Relaxed point defects in Ag2S3 (Fdd2)

Each is one defect in a periodic cell, named by the atoms that it adds and removes. Nearby atoms may have rearranged, and its site needn't be the most stable one. Unless it was free, the lattice is the bulk crystal's, which may come from another functional.

One S vacancy (Ag20S29), relaxed in r2SCAN+rVV10:
49
Lattice="-6.0811 8.3721 0 -6.0811 -8.3721 0 -6.0811 0 10.9615" pbc="T T T"
Ag -5.644 -5.43 0.014
Ag -6.515 5.42 0.025
S -9.119 -4.187 0.125
S -0.917 -0.549 0.682
S -11.241 0.545 0.683
S -4.378 -3.33 0.849
S -7.792 3.331 0.855
Ag -4.244 -0.911 1.079
Ag -7.932 0.914 1.081
Ag -6.626 -3.429 1.943
Ag -5.548 3.426 1.955
S -9.126 4.19 2.201
S -7.428 -1.059 2.496
S -4.738 1.061 2.5
Ag -9.912 -0.517 2.795
Ag -2.251 0.517 2.779
S -7.834 -5.268 3.117
S -10.405 -3.109 3.115
S -6.083 0 3.717
Ag -11.665 3.422 4.18
Ag -6.574 4.958 4.182
S -9.121 -4.189 4.351
S -13.475 -1.038 4.549
S -10.85 1.045 4.551
S -7.83 3.15 5.334
S -10.417 5.228 5.34
Ag -3.619 -0.633 5.39
Ag -8.548 0.636 5.393
S -12.162 0.002 5.786
Ag -11.664 -4.963 6.407
Ag -6.586 -3.407 6.407
S -9.121 4.189 6.596
S -7.417 -1.029 6.829
S -4.743 1.032 6.831
S -10.421 -3.159 7.603
S -13.898 3.157 7.606
Ag -9.72 -0.675 7.745
Ag -14.595 0.672 7.734
S -6.079 -0.001 8.054
Ag -12.585 -3.509 8.761
Ag -11.73 3.513 8.752
S -9.119 -4.185 8.866
S -13.531 -1.063 9.109
S -10.788 1.068 9.107
S -7.881 3.116 9.786
S -10.36 5.256 9.792
Ag -15.729 -0.579 10.191
Ag -8.596 0.58 10.202
S -12.163 0.008 10.283

Pd in place of one Ag atom (Ag19PdS30, charge +1), loosely relaxed in r2SCAN+rVV10:
50
Lattice="-6.0811 8.3721 0 -6.0811 -8.3721 0 -6.0811 0 10.9615" pbc="T T T"
S -8.961 -4.335 0.222
S -11.032 0.926 0.229
Pd -5.412 -5.153 0.329
S -1.468 -1.164 0.298
S -7.962 3.129 0.684
S -4.601 -2.958 0.771
Ag -3.731 -0.444 1.03
Ag -8.575 0.705 1.093
S -12.232 -0.178 1.492
S -9.639 3.881 1.669
Ag -6.867 -3.406 2.025
Ag -5.943 3.415 2.142
S -7.445 -1.023 2.385
S -4.859 1.142 2.555
S -10.464 -3.247 3.121
S -7.871 -5.284 3.339
Ag -9.811 -0.808 3.284
Ag -2.547 0.668 3.391
S -6.135 -0.045 3.681
Ag -11.668 3.458 4.177
Ag -6.544 5.079 4.377
S -9.235 -4.225 4.489
S -10.798 1.086 4.503
S -13.477 -0.973 4.727
S -7.793 3.184 5.346
S -10.335 5.225 5.289
Ag -8.446 0.713 5.374
Ag -3.662 -0.698 5.647
S -12.116 0.155 5.827
Ag -6.516 -3.373 6.338
Ag -11.693 -5.011 6.527
S -9.121 4.17 6.601
S -7.43 -1.075 6.739
S -4.767 1.013 7.003
S -10.374 -3.163 7.51
Ag -9.818 -0.68 7.534
S -13.812 3.23 7.578
Ag -14.483 0.784 7.715
S -6.147 -0.144 8.085
Ag -11.507 3.495 8.515
S -9.031 -4.068 8.803
Ag -12.456 -3.366 8.855
S -10.661 1.138 8.963
S -13.318 -0.953 9.077
Ag -8.28 0.689 9.683
Ag -15.755 -0.727 9.816
S -10.178 5.126 9.882
S -13.52 -5.252 10.019
S -12.011 0.18 10.243
Ag -12.538 5.002 10.724

Pd in place of one Ag atom (Ag19PdS30, charge -1), loosely relaxed in r2SCAN+rVV10:
50
Lattice="-6.0811 8.3721 0 -6.0811 -8.3721 0 -6.0811 0 10.9615" pbc="T T T"
S -1.264 -1.185 0.237
S -10.861 1.042 0.243
Pd -5.192 -4.945 0.315
S -8.942 -4.447 0.265
S -5.494 -2.656 0.371
S -7.772 2.934 0.94
Ag -3.64 -1.166 1.062
Ag -8.605 0.555 1.265
S -12.148 -0.076 1.468
S -9.417 4.048 1.571
Ag -6.942 -3.507 2.146
S -4.783 0.946 2.163
Ag -5.718 3.374 2.245
S -7.462 -1.017 2.731
Ag -2.491 0.684 3.053
S -10.356 -3.323 3.334
Ag -11.012 3.365 3.448
Ag -9.881 -0.834 3.474
S -7.689 -5.334 3.583
S -6.022 0.18 3.658
Ag -6.555 5.081 4.395
S -13.552 -0.954 4.601
S -10.857 1.116 4.593
S -9.129 -4.359 4.696
S -10.509 5.274 5.207
Ag -3.808 -0.625 5.359
S -7.912 3.243 5.438
Ag -8.553 0.742 5.555
S -12.304 0.215 5.796
Ag -6.674 -3.477 6.181
S -9.281 4.321 6.589
Ag -11.865 -4.876 6.687
S -7.395 -1.052 6.78
S -4.862 1.115 6.837
Ag -14.681 0.845 7.519
S -10.302 -3.194 7.566
Ag -9.745 -0.736 7.747
S -13.727 3.21 7.714
S -6.058 -0.094 8.052
Ag -11.354 3.614 8.442
S -13.437 -0.86 8.781
S -9 -4.118 8.903
S -10.737 1.146 8.948
Ag -12.449 -3.25 8.97
Ag -15.716 -0.686 9.845
Ag -8.472 0.662 9.95
S -10.133 5.149 10.02
S -13.495 -5.322 10.088
S -12.282 0.29 10.058
Ag -12.512 4.785 10.811

Pd in place of one Ag atom (Ag19PdS30, atomic moments summing to 0.8 μB), loosely relaxed in r2SCAN+rVV10:
50
Lattice="-6.0811 8.3721 0 -6.0811 -8.3721 0 -6.0811 0 10.9615" pbc="T T T"
S -10.917 0.995 0.207
S -8.95 -4.447 0.268
S -1.334 -1.191 0.255
Pd -5.226 -5.012 0.358
S -5.395 -2.698 0.383
S -7.804 2.942 0.965
Ag -3.708 -0.989 1.052
Ag -8.634 0.582 1.187
S -12.173 -0.11 1.462
S -9.441 4.049 1.588
Ag -7.036 -3.484 2.029
S -4.804 0.98 2.294
Ag -5.761 3.376 2.281
S -7.492 -1.033 2.585
Ag -2.503 0.678 3.155
S -10.395 -3.332 3.364
Ag -9.891 -0.87 3.39
S -7.727 -5.317 3.518
Ag -11.167 3.422 3.483
S -6.072 0.04 3.653
S -10.807 1.115 4.504
Ag -6.574 5.067 4.465
S -13.491 -0.934 4.65
S -9.119 -4.34 4.698
S -10.477 5.262 5.196
Ag -3.73 -0.665 5.448
Ag -8.501 0.721 5.464
S -7.9 3.224 5.479
S -12.196 0.243 5.782
Ag -6.653 -3.482 6.166
S -9.305 4.276 6.603
Ag -11.86 -4.892 6.741
S -7.408 -1.078 6.746
S -4.854 1.084 6.832
S -10.292 -3.185 7.565
Ag -14.688 0.851 7.606
Ag -9.757 -0.709 7.67
S -13.716 3.207 7.706
S -6.085 -0.119 8.029
Ag -11.384 3.609 8.479
S -8.975 -4.097 8.891
S -13.366 -0.809 8.855
S -10.658 1.179 8.936
Ag -12.405 -3.205 8.997
Ag -15.699 -0.746 9.828
Ag -8.347 0.684 9.844
S -10.17 5.135 10.046
S -13.477 -5.28 10.065
S -12.158 0.326 10.1
Ag -12.561 4.819 10.84

Cd in place of one Ag atom (Ag19CdS30, charge +1), loosely relaxed in r2SCAN+rVV10:
50
Lattice="-6.0811 8.3721 0 -6.0811 -8.3721 0 -6.0811 0 10.9615" pbc="T T T"
S -1.312 -1.012 0.122
S -10.791 1.01 0.153
S -9.057 -4.234 0.251
Ag -3.651 -0.655 0.961
Ag -8.4 0.702 0.985
S -7.856 3.178 1.124
S -4.386 -3.124 1.158
S -12.218 0.076 1.364
Ag -6.642 -3.501 2.112
Ag -5.525 3.442 2.094
S -7.372 -1.075 2.338
S -4.782 1.048 2.337
S -9.182 4.148 2.394
Ag -9.69 -0.705 3.199
Ag -2.462 0.718 3.221
S -10.421 -3.142 3.323
S -7.815 -5.23 3.388
S -6.066 -0.023 3.578
Ag -6.64 4.942 4.273
Ag -11.603 3.443 4.357
S -13.489 -1.039 4.511
S -10.849 1.036 4.498
S -9.13 -4.163 4.601
Ag -3.659 -0.738 5.399
Ag -8.489 0.733 5.368
S -7.818 3.166 5.509
S -10.451 5.211 5.62
S -12.166 0.007 5.74
Ag -11.556 -4.952 6.409
Ag -6.7 -3.462 6.518
S -7.425 -1.045 6.718
S -4.783 1.024 6.723
S -9.103 4.159 6.815
Ag -9.816 -0.685 7.473
Ag -14.616 0.712 7.587
S -10.51 -3.117 7.699
S -13.951 3.16 7.828
S -6.105 -0.016 7.959
Ag -12.883 -3.475 8.523
Ag -11.615 3.476 8.712
S -13.456 -1.027 8.889
S -10.858 1.073 8.881
S -9.161 -4.061 8.985
Ag -8.511 0.672 9.656
Ag -15.792 -0.76 9.773
S -13.83 -5.261 9.95
S -10.37 5.187 9.987
S -12.137 0 10.133
Cd -11.32 -4.951 10.561
Ag -12.703 4.969 10.907

Cd in place of one Ag atom (Ag19CdS30, atomic moments summing to 0.7 μB), loosely relaxed in r2SCAN+rVV10:
50
Lattice="-6.0811 8.3721 0 -6.0811 -8.3721 0 -6.0811 0 10.9615" pbc="T T T"
S -1.304 -0.946 0.043
S -10.605 0.861 0.294
S -9.572 -3.868 0.513
Ag -3.614 -0.649 0.948
Ag -8.149 0.665 1.009
S -4.314 -3.162 1.15
S -7.75 3.17 1.193
S -12.153 -0.043 1.374
Ag -6.718 -3.643 1.78
Ag -5.369 3.612 2.006
S -4.824 1.038 2.307
S -7.316 -1.208 2.402
S -9.112 4.164 2.427
Ag -9.629 -0.712 3.184
Ag -2.468 0.74 3.18
S -7.867 -5.215 3.315
S -5.997 -0.104 3.592
S -10.485 -3.064 3.681
Ag -11.619 3.48 4.208
Ag -6.771 4.862 4.268
S -10.882 1.041 4.428
S -13.514 -1.044 4.473
S -9.086 -4.206 4.692
Ag -3.723 -0.742 5.308
Ag -8.592 0.706 5.424
S -7.884 3.115 5.592
S -10.508 5.195 5.606
S -12.187 0.02 5.685
Ag -6.812 -3.499 6.384
Ag -11.632 -4.922 6.479
S -7.425 -1.046 6.709
S -4.814 1.039 6.686
S -9.191 4.15 6.848
Ag -14.667 0.662 7.521
S -10.504 -3.08 7.708
Ag -9.701 -0.655 7.675
S -13.973 3.099 7.78
S -6.085 -0.031 7.936
Ag -12.948 -3.494 8.581
Ag -11.638 3.462 8.6
S -13.41 -1.019 8.779
S -9.145 -4.069 8.937
S -10.829 1.095 8.956
Ag -15.661 -0.798 9.79
Ag -8.441 0.977 9.774
S -10.553 5.272 9.855
S -12.151 -0.033 10.12
S -13.514 -5.181 10.193
Cd -11.099 -5.139 10.523
Ag -12.919 4.985 10.748

Cd in place of one Ag atom (Ag19CdS30, charge -1), loosely relaxed in r2SCAN+rVV10:
50
Lattice="-6.0811 8.3721 0 -6.0811 -8.3721 0 -6.0811 0 10.9615" pbc="T T T"
S -3.156 4.05 0.187
S -1.32 -1.244 0.275
Cd -5.794 -5.126 0.415
S -4.238 -3.148 0.881
Ag -8.72 0.735 1.102
Ag -3.537 -0.621 1.154
S -7.831 3.074 1.305
S -11.991 -0.314 1.358
Ag -5.577 3.581 2.08
S -7.317 -0.904 2.269
S -4.775 1.117 2.267
S -9.166 4.327 2.328
S -6.981 -5.572 2.57
Ag -7.361 -3.228 2.757
S -10.411 -3.233 3.43
Ag -9.577 -0.801 3.454
S -6.047 0.138 3.576
Ag -8.841 -6.792 3.766
Ag -11.37 3.643 4.132
Ag -6.776 5.282 4.195
S -13.584 -0.69 4.378
S -10.747 1.063 4.571
S -9.527 -4.484 4.886
Ag -3.697 -0.612 5.396
Ag -8.4 0.927 5.488
S -7.743 3.37 5.527
Ag -7.289 -3.552 5.747
S -12.18 0.083 5.729
S -10.527 5.301 5.689
Ag -11.513 -4.809 6.5
S -7.4 -1.125 6.497
S -9.112 4.306 6.822
S -4.874 0.972 6.965
Ag -9.67 -0.778 7.506
Ag -14.597 0.668 7.601
S -13.822 3.052 7.612
S -6.149 -0.331 7.971
S -10.348 -3.151 8.114
Ag -11.494 3.414 8.394
Ag -12.652 -3.587 8.813
S -13.333 -1.105 8.839
S -10.717 0.997 8.869
S -8.921 -4.329 9.044
Ag -15.631 -0.892 9.744
Ag -8.353 0.526 9.762
S -7.93 3.069 9.83
S -10.511 5.136 9.912
S -12.08 0.009 10.082
Ag -12.871 4.706 10.645
S -16.993 0.819 10.938

Cl in place of one S atom (Ag20ClS29, charge +1), relaxed in r2SCAN+rVV10:
50
Lattice="-6.0811 8.3721 0 -6.0811 -8.3721 0 -6.0811 0 10.9615" pbc="T T T"
Ag -6.551 5.044 0.082
S -1.32 -0.987 0.195
S -9.066 -4.445 0.305
Ag -3.729 -0.778 0.947
Ag -8.218 0.784 0.863
S -7.786 3.234 1.204
S -4.387 -3.17 1.344
S -12.46 0.111 1.596
Ag -6.791 -3.538 2.102
S -7.506 -1.11 2.246
Ag -5.461 3.27 2.174
Ag -10.165 -0.708 2.445
S -4.743 0.891 2.504
S -9.095 4.192 2.508
S -10.362 -3.194 3.241
Ag -2.292 0.536 3.157
S -7.798 -5.32 3.511
S -6.218 -0.174 3.572
S -10.768 1.046 4.316
Ag -11.484 3.468 4.3
Ag -6.528 4.921 4.311
S -9.109 -4.159 4.602
S -13.36 -1.091 4.811
Ag -8.442 0.726 5.191
S -7.762 3.171 5.557
S -10.365 5.28 5.584
Ag -9.562 7.715 5.591
S -12.005 0.153 5.743
Ag -6.589 -3.371 6.465
Ag -11.54 -4.903 6.576
S -4.878 1.024 6.642
S -7.51 -1.019 6.71
S -9.087 4.168 6.81
Ag -9.888 -0.595 7.372
S -13.999 3.329 7.745
S -10.534 -3.021 7.773
S -6.179 0.024 7.925
Ag -14.787 0.892 7.858
Ag -12.911 -3.384 8.67
Ag -11.755 3.452 8.75
S -13.478 -0.929 8.914
S -9.101 -3.87 8.993
S -10.826 1.12 8.952
Ag -8.538 0.618 9.711
S -13.797 -5.324 9.954
S -10.352 5.026 10.036
Ag -15.859 -1.018 10.194
S -12.117 -0.001 10.169
Cl -16.322 1.418 10.259
Ag -11.548 -4.825 10.846

Cl in place of one S atom (Ag20ClS29, charge -1), relaxed in r2SCAN+rVV10:
50
Lattice="-6.0811 8.3721 0 -6.0811 -8.3721 0 -6.0811 0 10.9615" pbc="T T T"
S -1.22 -1.042 0.036
Ag -6.627 4.91 0.151
S -9.077 -4.441 0.295
Ag -3.603 -0.889 0.902
Ag -8.262 0.718 0.869
S -4.437 -3.268 1.328
S -7.792 3.139 1.348
S -12.435 0.146 1.502
Ag -6.818 -3.603 2.169
S -7.538 -1.145 2.298
Ag -5.422 3.242 2.254
Ag -10.223 -0.702 2.383
S -4.711 0.825 2.375
S -9.159 4.136 2.574
Ag -2.249 0.504 3.158
S -10.398 -3.154 3.267
S -6.156 -0.178 3.519
S -7.884 -5.305 3.647
S -10.773 1.069 4.299
Ag -11.561 3.468 4.346
Ag -6.549 4.919 4.342
S -9.159 -4.036 4.701
S -13.354 -1.102 4.894
Ag -8.452 0.744 5.131
Ag -3.517 -0.624 5.489
S -7.721 3.172 5.642
S -10.362 5.287 5.573
S -11.966 0.158 5.773
Ag -6.582 -3.349 6.466
S -4.88 1.086 6.533
Ag -11.448 -4.811 6.609
S -7.484 -0.985 6.663
S -9.099 4.188 6.821
Ag -9.853 -0.52 7.368
Ag -14.776 0.905 7.74
S -13.968 3.36 7.762
S -10.481 -2.942 7.881
S -6.142 0.072 7.854
Ag -12.825 -3.38 8.723
Ag -11.717 3.475 8.736
S -13.526 -0.93 8.87
S -9.006 -3.815 9.044
S -10.844 1.129 9.008
Ag -8.495 0.6 9.655
S -7.783 3.06 9.87
Ag -15.979 -0.962 10.139
S -12.154 -0.03 10.148
Cl -16.211 1.508 10.105
S -10.405 5.053 10.106
Ag -11.684 -4.983 10.959

Cl in place of one S atom (Ag20ClS29, atomic moments summing to 0.8 μB), relaxed in r2SCAN+rVV10:
50
Lattice="-6.0811 8.3721 0 -6.0811 -8.3721 0 -6.0811 0 10.9615" pbc="T T T"
Ag -6.564 4.985 0.072
S -1.298 -1.023 0.16
S -9.064 -4.442 0.286
Ag -8.224 0.771 0.884
Ag -3.692 -0.768 0.954
S -7.798 3.215 1.233
S -4.391 -3.163 1.321
S -12.456 0.094 1.565
Ag -6.768 -3.546 2.113
Ag -5.463 3.288 2.185
S -7.512 -1.112 2.276
Ag -10.174 -0.694 2.449
S -4.742 0.899 2.474
S -9.124 4.185 2.514
S -10.374 -3.173 3.244
Ag -2.287 0.544 3.172
S -7.821 -5.295 3.527
S -6.194 -0.162 3.57
S -10.766 1.059 4.322
Ag -11.52 3.475 4.312
Ag -6.536 4.921 4.318
S -9.122 -4.11 4.625
S -13.362 -1.091 4.815
Ag -8.442 0.709 5.177
S -7.759 3.163 5.555
S -10.367 5.275 5.592
Ag -9.565 7.722 5.569
S -11.991 0.145 5.757
Ag -6.597 -3.395 6.466
Ag -11.531 -4.891 6.569
S -4.883 1.023 6.634
S -7.507 -1.032 6.695
S -9.084 4.16 6.81
Ag -9.883 -0.569 7.382
S -10.513 -3.011 7.769
S -13.991 3.313 7.766
S -6.174 0.002 7.914
Ag -14.81 0.877 7.854
Ag -12.887 -3.378 8.642
Ag -11.738 3.445 8.74
S -13.499 -0.927 8.927
S -9.083 -3.864 9.003
S -10.82 1.116 8.978
Ag -8.501 0.61 9.69
S -7.727 3.054 9.914
S -10.359 5.033 10.033
Ag -15.863 -1.011 10.225
S -12.122 -0.005 10.177
Cl -16.321 1.437 10.258
Ag -11.58 -4.807 10.835
